Relaxed structures from a DFT study of an adlayer of N(CH3)2 on Si-terminated Mo3Si(110)

They can include metastable forms and reference structures, such as a clean host or a free molecule. Learned potentials proposed many of the starting structures, and made any amorphous part.

A slab (C20H60Mo48N10Si24), relaxed in rev-vdW-DF2 with the first 32 atoms held:
162
Lattice="11.9807 0 0 -3.9936 11.2955 0 0 0 25" pbc="T T F"
Si 5.99 0 6
Si 9.984 1.412 6
Si 1.997 2.824 6
Si 5.99 4.236 6
Si -1.997 5.648 6
Si 1.997 7.06 6
Si 5.99 8.472 6
Si -1.997 9.884 6
Mo 0.499 0.706 6.865
Mo 3.494 0.706 6.865
Mo -0.499 3.53 6.865
Mo 8.486 3.53 6.865
Mo 4.493 6.354 6.865
Mo 7.488 6.354 6.865
Mo 0.499 9.178 6.865
Mo 3.494 9.178 6.865
Mo 7.987 0.706 7.729
Mo 5.99 2.118 7.729
Mo 3.994 3.53 7.729
Mo 1.997 4.942 7.729
Mo 0 6.354 7.729
Mo -1.997 7.766 7.729
Mo 7.987 9.178 7.729
Mo 5.99 10.589 7.729
Mo 1.498 2.118 8.594
Mo 10.483 2.118 8.594
Mo 6.489 4.942 8.594
Mo 9.485 4.942 8.594
Mo 2.496 7.766 8.594
Mo 5.491 7.766 8.594
Mo -1.498 10.589 8.594
Mo 1.498 10.589 8.594
Si 3.992 1.415 9.397
Si 8.004 2.822 9.443
Si 4.005 5.641 9.446
Si 7.977 7.072 9.406
Si 0.04 8.488 9.441
Si -0.024 4.236 9.457
Si 3.99 9.88 9.477
Si 7.974 11.276 9.457
Mo 6.507 0.728 10.338
Mo 5.446 3.458 10.292
Mo 2.541 3.584 10.308
Mo 1.495 6.297 10.327
Mo -1.452 6.425 10.274
Mo -2.564 9.121 10.282
Mo 9.499 0.679 10.388
Mo 6.508 9.232 10.357
Mo 1.983 0.721 11.138
Mo 0.021 2.127 11.105
Mo 8.026 4.964 11.096
Mo 5.994 6.368 11.142
Mo -0.003 10.6 11.074
Mo 3.983 7.746 11.186
Mo 9.99 3.522 11.253
Mo 2.027 9.186 11.264
Mo 4.34 2.002 12.019
Mo 7.536 2.155 11.961
Mo 0.488 4.868 12.015
Mo 8.371 7.665 12.017
Mo -0.398 7.844 11.952
Mo 3.536 5.004 12.062
Mo 4.54 10.503 12.051
Mo 7.507 10.706 12.142
Si 6.096 4.227 12.659
Si -1.946 9.819 12.672
Si -1.827 5.822 12.761
Si 1.983 2.819 12.889
Si 1.929 6.834 12.979
Si 6.008 8.398 12.972
Si 6.027 0.385 13.056
Si 9.828 0.976 13.411
N 9.847 2.864 13.461
N 1.998 9.899 13.469
H 4.829 2.656 13.748
H 8.947 8.022 13.834
H 7.703 6.62 13.891
H 0.298 8.674 13.926
H 7.772 2.614 14.021
H -0.56 4.243 13.991
H 8.383 4.314 14.046
H 3.6 4.385 14
H 4.411 6.052 14.022
H 3.629 8.633 14.015
H 4.02 10.396 14.029
H 0.424 0.428 14.114
H 3.6 1.264 14.055
H -0.151 2.523 14.097
H 7.586 10.06 14.064
C 8.654 3.272 14.228
C 3.224 9.621 14.219
H 0.079 10.416 14.192
C -0.961 3.233 14.258
C 0.803 9.599 14.27
C 4.489 1.809 14.438
N 5.715 4.426 14.4
C 8.616 7.052 14.364
N -2.277 10.078 14.423
C 4.422 5.036 14.469
N 9.683 6.124 14.486
C -3.554 10.696 14.537
N 1.893 2.725 14.741
N 5.576 0.956 14.752
H 1.561 4.793 14.85
H -0.204 6.695 14.836
N 1.875 7.005 14.801
N 5.943 8.169 14.825
H 6.416 6.133 15.12
H 2.267 0.687 15.25
H 7.589 0.777 15.187
H 5.697 10.229 15.226
N 9.673 0.908 15.264
H 4.163 2.44 15.272
H 8.833 3.118 15.299
H 10.767 3.262 15.321
H 8.321 7.483 15.322
H 1.066 9.442 15.322
H 3.067 9.745 15.297
H 3.86 7.428 15.384
H -1.282 8.482 15.38
C 1.613 3.917 15.502
H 4.063 5.123 15.497
C 0.632 6.866 15.52
H 6.529 2.85 15.576
C -1.82 9.402 15.625
H 8.088 10.752 15.575
C 2.056 1.653 15.712
C 6.227 3.899 15.66
C 6.155 7.019 15.686
C 5.779 9.272 15.74
C 2.878 7.248 15.811
C 8.396 0.8 15.913
H -0.363 1.367 15.925
C 9.867 5.671 15.853
H 7.082 4.483 16.049
H -1.204 5.082 15.977
C 5.446 0.478 16.123
H 0.668 3.825 16.077
H 0.422 7.767 16.132
H 9.016 5.067 16.222
H 0.687 6.035 16.247
H -1.155 10.039 16.243
H 4.455 0.034 16.331
C 10.632 1.148 16.314
H 2.402 4.092 16.267
H 5.267 6.795 16.305
H -2.676 9.125 16.265
H 1.168 1.554 16.355
H 2.872 1.888 16.427
H 5.437 3.956 16.427
H 6.952 7.227 16.431
H 2.604 8.127 16.436
H 4.899 9.119 16.398
H 6.649 9.332 16.431
H 2.206 11.025 16.385
H 2.931 6.397 16.523
H -2.027 6.547 16.525
H 8.21 1.674 16.578
H 4.344 11.206 16.575
H 5.569 1.325 16.828
H 10.323 2.011 16.948
H 10.707 0.28 17.009
